Relaxed structures: P-4m2 HgCdTe2(100) [zincblende (110)] on P42/nmc ZrO2(101)

3 cells of HgCdTe2(100) on 4 of ZrO2(101), with [001] along [10-1]; the film is strained by +4.0% and −3.5% in the plane and +0.6% along its normal. The learned potential PET-MAD placed the film on the substrate, for up to three pairs of terminations. DFT then relaxed up to 6 Å on each side of the interface, with the rest of the substrate held and the rest of the film rigid, and the same atoms of each slab alone.

The interface (15 Cd, 15 Hg, 112 O, 30 Te and 56 Zr atoms), relaxed in r2SCAN+rVV10:
228
Lattice="0 6.3232 0 -14.3834 0 0 0 0 56" pbc="T T F"
O -12.605 5.756 6.655
O -9.009 5.756 6.655
O -5.413 5.756 6.655
O -1.818 5.756 6.655
O -14.381 2.259 6.87
O -10.786 2.259 6.87
O -7.19 2.259 6.87
O -3.594 2.259 6.87
Zr -12.59 1.315 7.484
Zr -8.994 1.315 7.484
Zr -5.399 1.315 7.484
Zr -1.803 1.315 7.484
Zr -14.365 4.576 7.601
Zr -10.769 4.576 7.601
Zr -7.173 4.576 7.601
Zr -3.577 4.576 7.601
O -12.579 3.701 8.173
O -8.983 3.701 8.173
O -5.387 3.701 8.173
O -1.791 3.701 8.173
O -10.796 0.112 8.432
O -7.2 0.112 8.432
O -3.604 0.112 8.432
O -0.009 0.112 8.432
O -12.59 1.537 9.569
O -8.995 1.537 9.569
O -5.399 1.537 9.569
O -1.803 1.537 9.569
O -14.379 4.298 9.837
O -10.783 4.298 9.837
O -7.187 4.298 9.837
O -3.591 4.298 9.837
Zr -12.584 3.415 10.429
Zr -8.988 3.415 10.429
Zr -5.392 3.415 10.429
Zr -1.796 3.415 10.429
Zr -14.382 0.289 10.483
Zr -10.786 0.289 10.483
Zr -7.19 0.289 10.483
Zr -3.594 0.289 10.483
O -12.584 5.743 11.056
O -8.988 5.743 11.056
O -5.393 5.743 11.056
O -1.797 5.743 11.056
O -10.789 2.171 11.335
O -7.193 2.171 11.335
O -3.597 2.171 11.335
O -0.001 2.171 11.335
O -12.585 3.611 12.519
O -8.99 3.611 12.519
O -5.394 3.611 12.519
O -1.798 3.611 12.519
O -10.787 0.022 12.813
O -7.192 0.022 12.813
O -3.596 0.022 12.813
O 0 0.022 12.813
Zr -10.787 2.328 13.405
Zr -7.192 2.328 13.405
Zr -3.596 2.328 13.405
Zr 0 2.328 13.405
Zr -12.585 5.489 13.405
Zr -8.99 5.489 13.405
Zr -5.394 5.489 13.405
Zr -1.798 5.489 13.405
O -12.585 1.471 13.998
O -8.99 1.471 13.998
O -5.394 1.471 13.998
O -1.798 1.471 13.998
O -10.787 4.206 14.292
O -7.192 4.206 14.292
O -3.596 4.206 14.292
O 0 4.206 14.292
O -12.585 5.655 15.476
O -8.99 5.655 15.476
O -5.394 5.655 15.476
O -1.798 5.655 15.476
O -10.787 2.067 15.771
O -7.192 2.067 15.771
O -3.596 2.067 15.771
O 0 2.067 15.771
Zr -12.585 1.211 16.363
Zr -8.99 1.211 16.363
Zr -5.394 1.211 16.363
Zr -1.798 1.211 16.363
Zr -10.787 4.372 16.363
Zr -7.192 4.372 16.363
Zr -3.596 4.372 16.363
Zr 0 4.372 16.363
O -12.585 3.516 16.955
O -8.99 3.516 16.955
O -5.394 3.516 16.955
O -1.798 3.516 16.955
O -10.787 6.251 17.25
O -7.192 6.251 17.25
O -3.596 6.251 17.25
O 0 6.251 17.25
O -12.585 1.377 18.434
O -8.99 1.377 18.434
O -5.394 1.377 18.434
O -1.798 1.377 18.434
O -10.787 4.112 18.729
O -7.192 4.112 18.729
O -3.596 4.112 18.729
O 0 4.112 18.729
Zr -10.787 0.094 19.321
Zr -7.192 0.094 19.321
Zr -3.596 0.094 19.321
Zr 0 0.094 19.321
Zr -12.585 3.256 19.321
Zr -8.99 3.256 19.321
Zr -5.394 3.256 19.321
Zr -1.798 3.256 19.321
O -12.585 5.561 19.913
O -8.99 5.561 19.913
O -5.394 5.561 19.913
O -1.798 5.561 19.913
O -10.787 1.973 20.208
O -7.192 1.973 20.208
O -3.596 1.973 20.208
O 0 1.973 20.208
O -12.604 3.393 21.39
O -8.969 3.393 21.391
O -1.85 3.448 21.393
O -5.337 3.453 21.391
O -7.186 6.145 21.682
O -10.788 6.158 21.676
O -3.591 6.185 21.7
O -0.011 6.15 21.688
Zr -12.591 5.272 22.218
Zr -8.986 5.272 22.216
Zr -10.789 2.107 22.295
Zr -7.175 2.118 22.287
Zr -0.018 2.116 22.289
Zr -3.603 2.19 22.259
Zr -5.39 5.336 22.328
Zr -1.802 5.326 22.327
O -5.383 1.301 22.85
O -12.605 1.265 22.901
O -8.971 1.267 22.902
O -1.816 1.318 22.885
O -10.787 4 23.123
O -7.101 3.968 23.176
O -0.08 3.965 23.175
O -3.597 4.118 23.214
O -12.667 5.387 24.227
O -8.903 5.388 24.226
O -5.485 5.603 24.425
O -1.698 5.595 24.419
O -10.788 1.791 24.546
O -3.613 1.912 24.585
O -7.172 1.757 24.697
O -0.013 1.755 24.703
Zr -12.55 0.89 25.177
Zr -9.026 0.892 25.172
Zr -10.787 4.081 25.18
Zr -14.304 4.175 25.238
Zr -7.268 4.181 25.236
Zr -3.599 4.323 25.238
Zr -5.342 1.145 25.305
Zr -1.866 1.147 25.268
O -12.566 3.208 25.791
O -9.003 3.212 25.789
O -5.359 3.39 25.776
O -1.84 3.382 25.76
O -10.782 5.946 25.918
O -3.585 6.174 26.214
O -13.877 5.859 26.338
O -7.678 5.875 26.331
Te -10.778 1.359 28.247
Te -1.166 1.488 28.345
Te -5.987 1.47 28.361
Cd -13.235 6.208 28.479
Cd -8.322 6.212 28.476
Cd -3.568 0.104 28.56
Hg -10.777 2.847 30.548
Te -3.58 4.553 30.623
Hg -5.986 3.091 30.711
Hg -1.18 3.078 30.705
Te -13.132 4.492 30.657
Te -8.42 4.493 30.653
Te -10.775 1.357 32.949
Te -5.981 1.357 32.949
Te -1.186 1.357 32.949
Cd -13.173 6.15 32.948
Cd -8.378 6.15 32.948
Cd -3.584 6.15 32.948
Hg -10.775 2.986 35.267
Hg -5.981 2.986 35.267
Hg -1.187 2.986 35.267
Te -13.172 4.532 35.267
Te -8.378 4.532 35.267
Te -3.583 4.532 35.267
Te -10.775 1.357 37.585
Te -5.981 1.357 37.585
Te -1.186 1.357 37.585
Cd -13.173 6.15 37.585
Cd -8.378 6.15 37.585
Cd -3.584 6.15 37.585
Hg -10.775 2.986 39.904
Hg -5.981 2.986 39.904
Hg -1.187 2.986 39.904
Te -13.172 4.532 39.903
Te -8.378 4.532 39.903
Te -3.583 4.532 39.903
Te -10.775 1.357 42.222
Te -5.981 1.357 42.222
Te -1.186 1.357 42.222
Cd -13.173 6.15 42.221
Cd -8.378 6.15 42.221
Cd -3.584 6.15 42.221
Hg -10.775 2.986 44.54
Hg -5.981 2.986 44.54
Hg -1.187 2.986 44.54
Te -13.172 4.532 44.54
Te -8.378 4.532 44.54
Te -3.583 4.532 44.54
Te -10.773 1.311 46.844
Te -5.978 1.311 46.844
Te -1.184 1.311 46.844
Cd -13.17 6.086 46.919
Cd -8.376 6.086 46.919
Cd -3.581 6.086 46.919
Hg -10.769 3.456 48.63
Hg -5.975 3.456 48.63
Hg -1.18 3.456 48.63
Te -13.169 4.685 49.377
Te -8.374 4.685 49.377
Te -3.58 4.685 49.377

The strained slab of P-4m2 HgCdTe2(100) [zincblende (110)] alone (15 Cd, 15 Hg and 30 Te atoms), relaxed in r2SCAN+rVV10:
60
Lattice="0 6.3232 0 -14.3834 0 0 0 0 34.56" pbc="T T F"
Te -10.788 1.526 6.636
Te -5.993 1.525 6.636
Te -1.202 1.526 6.635
Cd -13.188 0.292 7.423
Cd -8.393 0.29 7.422
Cd -3.599 0.289 7.42
Hg -10.777 2.891 9.08
Hg -5.985 2.893 9.081
Hg -1.189 2.893 9.081
Te -13.174 4.488 9.221
Te -8.386 4.489 9.22
Te -3.59 4.489 9.22
Te -10.785 1.37 11.497
Te -5.99 1.37 11.497
Te -1.196 1.37 11.497
Cd -13.182 6.163 11.496
Cd -8.388 6.163 11.496
Cd -3.593 6.163 11.496
Hg -10.785 2.998 13.815
Hg -5.991 2.998 13.815
Hg -1.196 2.998 13.815
Te -13.182 4.545 13.815
Te -8.388 4.545 13.815
Te -3.593 4.545 13.815
Te -10.785 1.37 16.133
Te -5.99 1.37 16.133
Te -1.196 1.37 16.133
Cd -13.182 6.163 16.133
Cd -8.388 6.163 16.133
Cd -3.593 6.163 16.133
Hg -10.785 2.998 18.452
Hg -5.991 2.998 18.452
Hg -1.196 2.998 18.452
Te -13.182 4.545 18.451
Te -8.388 4.545 18.451
Te -3.593 4.545 18.451
Te -10.785 1.37 20.77
Te -5.99 1.37 20.77
Te -1.196 1.37 20.77
Cd -13.182 6.163 20.769
Cd -8.388 6.163 20.769
Cd -3.593 6.163 20.769
Hg -10.785 2.998 23.088
Hg -5.991 2.998 23.088
Hg -1.196 2.998 23.088
Te -13.182 4.545 23.087
Te -8.388 4.545 23.087
Te -3.593 4.545 23.087
Te -10.783 1.324 25.392
Te -5.988 1.324 25.392
Te -1.194 1.324 25.392
Cd -13.18 6.099 25.467
Cd -8.385 6.099 25.467
Cd -3.591 6.099 25.467
Hg -10.779 3.469 27.178
Hg -5.984 3.469 27.178
Hg -1.19 3.469 27.178
Te -13.178 4.698 27.925
Te -8.384 4.698 27.925
Te -3.59 4.698 27.925

The interface (15 Cd, 15 Hg, 112 O, 30 Te and 56 Zr atoms), relaxed in r2SCAN+rVV10:
228
Lattice="0 6.3232 0 -14.3834 0 0 0 0 56" pbc="T T F"
O -12.605 5.756 6.588
O -9.009 5.756 6.588
O -5.413 5.756 6.588
O -1.818 5.756 6.588
O -14.381 2.259 6.803
O -10.786 2.259 6.803
O -7.19 2.259 6.803
O -3.594 2.259 6.803
Zr -12.59 1.315 7.417
Zr -8.994 1.315 7.417
Zr -5.399 1.315 7.417
Zr -1.803 1.315 7.417
Zr -14.365 4.576 7.533
Zr -10.769 4.576 7.533
Zr -7.173 4.576 7.533
Zr -3.577 4.576 7.533
O -12.579 3.701 8.106
O -8.983 3.701 8.106
O -5.387 3.701 8.106
O -1.791 3.701 8.106
O -10.796 0.112 8.365
O -7.2 0.112 8.365
O -3.604 0.112 8.365
O -0.009 0.112 8.365
O -12.59 1.537 9.501
O -8.995 1.537 9.501
O -5.399 1.537 9.501
O -1.803 1.537 9.501
O -14.379 4.298 9.769
O -10.783 4.298 9.769
O -7.187 4.298 9.769
O -3.591 4.298 9.769
Zr -14.382 0.289 10.416
Zr -10.786 0.289 10.416
Zr -7.19 0.289 10.416
Zr -3.594 0.289 10.416
Zr -12.584 3.415 10.362
Zr -8.988 3.415 10.362
Zr -5.392 3.415 10.362
Zr -1.796 3.415 10.362
O -12.584 5.743 10.988
O -8.988 5.743 10.988
O -5.393 5.743 10.988
O -1.797 5.743 10.988
O -10.789 2.171 11.268
O -7.193 2.171 11.268
O -3.597 2.171 11.268
O -0.001 2.171 11.268
O -12.585 3.611 12.451
O -8.99 3.611 12.451
O -5.394 3.611 12.451
O -1.798 3.611 12.451
O -10.787 0.022 12.746
O -7.192 0.022 12.746
O -3.596 0.022 12.746
O 0 0.022 12.746
Zr -10.787 2.328 13.338
Zr -7.192 2.328 13.338
Zr -3.596 2.328 13.338
Zr 0 2.328 13.338
Zr -12.585 5.489 13.338
Zr -8.99 5.489 13.338
Zr -5.394 5.489 13.338
Zr -1.798 5.489 13.338
O -12.585 1.471 13.93
O -8.99 1.471 13.93
O -5.394 1.471 13.93
O -1.798 1.471 13.93
O -10.787 4.206 14.225
O -7.192 4.206 14.225
O -3.596 4.206 14.225
O 0 4.206 14.225
O -12.585 5.655 15.409
O -8.99 5.655 15.409
O -5.394 5.655 15.409
O -1.798 5.655 15.409
O -10.787 2.067 15.704
O -7.192 2.067 15.704
O -3.596 2.067 15.704
O 0 2.067 15.704
Zr -12.585 1.211 16.296
Zr -8.99 1.211 16.296
Zr -5.394 1.211 16.296
Zr -1.798 1.211 16.296
Zr -10.787 4.372 16.296
Zr -7.192 4.372 16.296
Zr -3.596 4.372 16.296
Zr 0 4.372 16.296
O -12.585 3.516 16.888
O -8.99 3.516 16.888
O -5.394 3.516 16.888
O -1.798 3.516 16.888
O -10.787 6.251 17.183
O -7.192 6.251 17.183
O -3.596 6.251 17.183
O 0 6.251 17.183
O -12.585 1.377 18.367
O -8.99 1.377 18.367
O -5.394 1.377 18.367
O -1.798 1.377 18.367
O -10.787 4.112 18.662
O -7.192 4.112 18.662
O -3.596 4.112 18.662
O 0 4.112 18.662
Zr -10.787 0.094 19.254
Zr -7.192 0.094 19.254
Zr -3.596 0.094 19.254
Zr 0 0.094 19.254
Zr -12.585 3.256 19.254
Zr -8.99 3.256 19.254
Zr -5.394 3.256 19.254
Zr -1.798 3.256 19.254
O -12.585 5.561 19.846
O -8.99 5.561 19.846
O -5.394 5.561 19.846
O -1.798 5.561 19.846
O -10.787 1.973 20.14
O -7.192 1.973 20.14
O -3.596 1.973 20.14
O 0 1.973 20.14
O -12.527 3.448 21.326
O -9.047 3.447 21.326
O -5.414 3.387 21.322
O -1.777 3.387 21.322
O -3.596 6.149 21.605
O -14.376 6.153 21.614
O -10.787 6.205 21.626
O -7.2 6.154 21.614
Zr -7.191 2.125 22.23
Zr -3.596 2.104 22.24
Zr -0.001 2.126 22.23
Zr -10.789 2.216 22.187
Zr -12.583 5.332 22.244
Zr -8.992 5.33 22.244
Zr -5.399 5.266 22.154
Zr -1.793 5.267 22.154
O -12.572 1.32 22.818
O -9.005 1.322 22.822
O -5.409 1.255 22.834
O -1.782 1.256 22.834
O -14.321 3.98 23.099
O -7.251 3.979 23.099
O -3.595 3.991 23.058
O -10.787 4.152 23.132
O -5.438 5.381 24.167
O -1.751 5.383 24.167
O -12.706 5.586 24.326
O -8.865 5.584 24.325
O -3.596 1.795 24.494
O -10.79 1.988 24.463
O -14.372 1.778 24.612
O -7.202 1.777 24.612
Zr -5.372 0.887 25.113
Zr -1.82 0.888 25.114
Zr -12.505 1.15 25.134
Zr -9.072 1.15 25.128
Zr -3.595 4.106 25.129
Zr -7.111 4.208 25.179
Zr -0.079 4.209 25.179
Zr -10.787 4.35 25.167
O -12.546 3.399 25.722
O -9.03 3.396 25.72
O -5.378 3.223 25.756
O -1.811 3.225 25.755
O -3.595 5.964 25.901
O -10.783 6.249 26.013
O -6.731 5.91 26.227
O -0.455 5.914 26.227
Te -13.144 1.42 28.296
Te -8.399 1.431 28.293
Te -3.581 1.532 28.258
Hg -5.957 0.083 28.61
Hg -1.21 0.077 28.609
Hg -10.767 0.152 28.896
Cd -13.206 2.959 30.646
Cd -8.332 2.961 30.649
Te -5.958 4.474 30.635
Te -1.197 4.472 30.637
Cd -3.578 2.93 30.655
Te -10.77 4.393 30.713
Te -13.167 1.328 32.961
Te -8.373 1.328 32.961
Te -3.578 1.328 32.961
Hg -10.77 6.104 32.961
Hg -5.976 6.104 32.961
Hg -1.181 6.104 32.961
Cd -13.167 2.946 35.279
Cd -8.373 2.946 35.279
Cd -3.578 2.946 35.279
Te -10.77 4.476 35.279
Te -5.975 4.476 35.279
Te -1.181 4.476 35.279
Te -13.167 1.328 37.597
Te -8.373 1.328 37.597
Te -3.578 1.328 37.597
Hg -10.77 6.104 37.598
Hg -5.976 6.104 37.598
Hg -1.181 6.104 37.598
Cd -13.167 2.946 39.915
Cd -8.373 2.946 39.915
Cd -3.578 2.946 39.915
Te -10.77 4.476 39.916
Te -5.975 4.476 39.916
Te -1.181 4.476 39.916
Te -13.167 1.328 42.234
Te -8.373 1.328 42.234
Te -3.578 1.328 42.234
Hg -10.77 6.104 42.234
Hg -5.976 6.104 42.234
Hg -1.181 6.104 42.234
Cd -13.167 2.946 44.552
Cd -8.373 2.946 44.552
Cd -3.578 2.946 44.552
Te -10.77 4.476 44.552
Te -5.975 4.476 44.552
Te -1.181 4.476 44.552
Te -13.166 1.27 46.827
Te -8.371 1.27 46.827
Te -3.577 1.27 46.827
Hg -10.768 5.999 46.969
Hg -5.973 5.999 46.969
Hg -1.179 5.999 46.969
Cd -13.16 3.39 48.631
Cd -8.366 3.39 48.631
Cd -3.571 3.39 48.631
Te -10.764 4.639 49.417
Te -5.969 4.639 49.417
Te -1.175 4.639 49.417

The strained slab of P-4m2 HgCdTe2(100) [zincblende (110)] alone (15 Cd, 15 Hg and 30 Te atoms), relaxed in r2SCAN+rVV10:
60
Lattice="0 6.3232 0 -14.3834 0 0 0 0 34.56" pbc="T T F"
Te -13.158 1.462 6.647
Te -8.363 1.461 6.648
Te -3.569 1.462 6.648
Hg -10.76 0.261 7.42
Hg -5.965 0.261 7.42
Hg -1.171 0.261 7.42
Cd -13.161 2.877 9.081
Cd -8.367 2.877 9.081
Cd -3.572 2.877 9.081
Te -10.764 4.421 9.188
Te -5.969 4.42 9.188
Te -1.175 4.421 9.188
Te -13.162 1.325 11.467
Te -8.367 1.325 11.467
Te -3.573 1.325 11.467
Hg -10.765 6.101 11.468
Hg -5.97 6.101 11.468
Hg -1.176 6.101 11.468
Cd -13.162 2.943 13.785
Cd -8.367 2.943 13.785
Cd -3.573 2.943 13.785
Te -10.764 4.473 13.785
Te -5.97 4.473 13.785
Te -1.175 4.473 13.785
Te -13.162 1.325 16.103
Te -8.367 1.325 16.103
Te -3.573 1.325 16.103
Hg -10.765 6.101 16.104
Hg -5.97 6.101 16.104
Hg -1.176 6.101 16.104
Cd -13.162 2.943 18.421
Cd -8.367 2.943 18.421
Cd -3.573 2.943 18.421
Te -10.764 4.473 18.422
Te -5.97 4.473 18.422
Te -1.175 4.473 18.422
Te -13.162 1.325 20.74
Te -8.367 1.325 20.74
Te -3.573 1.325 20.74
Hg -10.765 6.101 20.741
Hg -5.97 6.101 20.741
Hg -1.176 6.101 20.741
Cd -13.162 2.943 23.058
Cd -8.367 2.943 23.058
Cd -3.573 2.943 23.058
Te -10.764 4.473 23.058
Te -5.97 4.473 23.058
Te -1.175 4.473 23.058
Te -13.16 1.267 25.333
Te -8.366 1.267 25.333
Te -3.571 1.267 25.333
Hg -10.762 5.996 25.475
Hg -5.968 5.996 25.475
Hg -1.174 5.996 25.475
Cd -13.155 3.387 27.137
Cd -8.361 3.387 27.137
Cd -3.566 3.387 27.137
Te -10.758 4.636 27.923
Te -5.964 4.636 27.923
Te -1.169 4.636 27.923
